Relaxed point defects in ThCuPO (R-3m)

Each is one defect in a periodic cell, named by the atoms that it adds and removes. Nearby atoms may have rearranged, and its site needn't be the most stable one. Unless it was free, the lattice is the bulk crystal's, which may come from another functional.

One Cu vacancy (Cu15O16P16Th16), relaxed in r2SCAN:
63
Lattice="-3.9682 -2.291 9.8493 -1.9841 8.0186 9.8493 -5.9523 5.7276 -9.8493" pbc="T T T"
P -5.95 5.729 -6.426
P -5.96 3.385 -3.385
P -7.984 6.893 -3.385
Th -7.929 4.587 -1.656
Th -3.987 4.589 -1.66
Th -5.956 7.999 -1.66
O -3.968 2.285 -0.796
O -5.957 5.725 -0.843
O -7.941 9.168 -0.796
O -1.993 1.155 0.804
O -7.921 4.591 0.782
O -3.987 4.585 0.78
O -5.959 8.001 0.78
O -7.932 11.443 0.804
Th -7.953 2.302 1.628
Th -3.972 2.295 1.608
Th -9.919 5.708 1.628
Th -5.954 5.726 1.598
Th -7.935 9.158 1.608
P -5.953 3.444 3.405
P -1.989 3.436 3.402
P -7.93 6.869 3.405
P -3.969 6.873 3.402
P -5.955 10.306 3.402
Cu -1.962 1.139 4.101
Cu -5.952 1.151 4.072
Cu -7.953 4.572 4.099
Cu -3.967 4.585 4.076
Cu -9.916 8.016 4.072
Cu -5.949 8.018 4.076
Cu -7.931 11.478 4.101
Cu -3.973 -0.001 5.771
Cu -5.956 3.438 5.771
Cu -1.993 3.427 5.77
Cu -7.937 6.869 5.771
Cu -3.972 6.871 5.773
Cu -9.924 10.306 5.771
Cu -5.965 10.307 5.77
P -5.961 1.142 6.436
P -3.964 4.588 6.445
P -9.927 8.013 6.436
P -5.945 8.019 6.445
P -7.892 4.608 6.463
Th -3.982 2.293 8.236
Th -5.944 5.732 8.241
Th -1.98 5.727 8.24
Th -7.941 9.151 8.236
Th -3.967 9.168 8.24
O -3.978 -0.004 9.061
O -5.969 3.446 9.062
O -7.936 6.854 9.062
O -3.938 6.891 9.072
O -9.929 10.303 9.061
O -3.972 2.293 10.647
O -7.936 9.16 10.647
O -5.943 5.733 10.652
Th -5.952 3.437 11.46
Th -7.936 6.873 11.46
Th -3.95 6.884 11.49
P -3.964 4.576 13.254
P -5.955 8.025 13.254
Cu -5.948 5.73 13.923
P -5.959 5.724 16.284
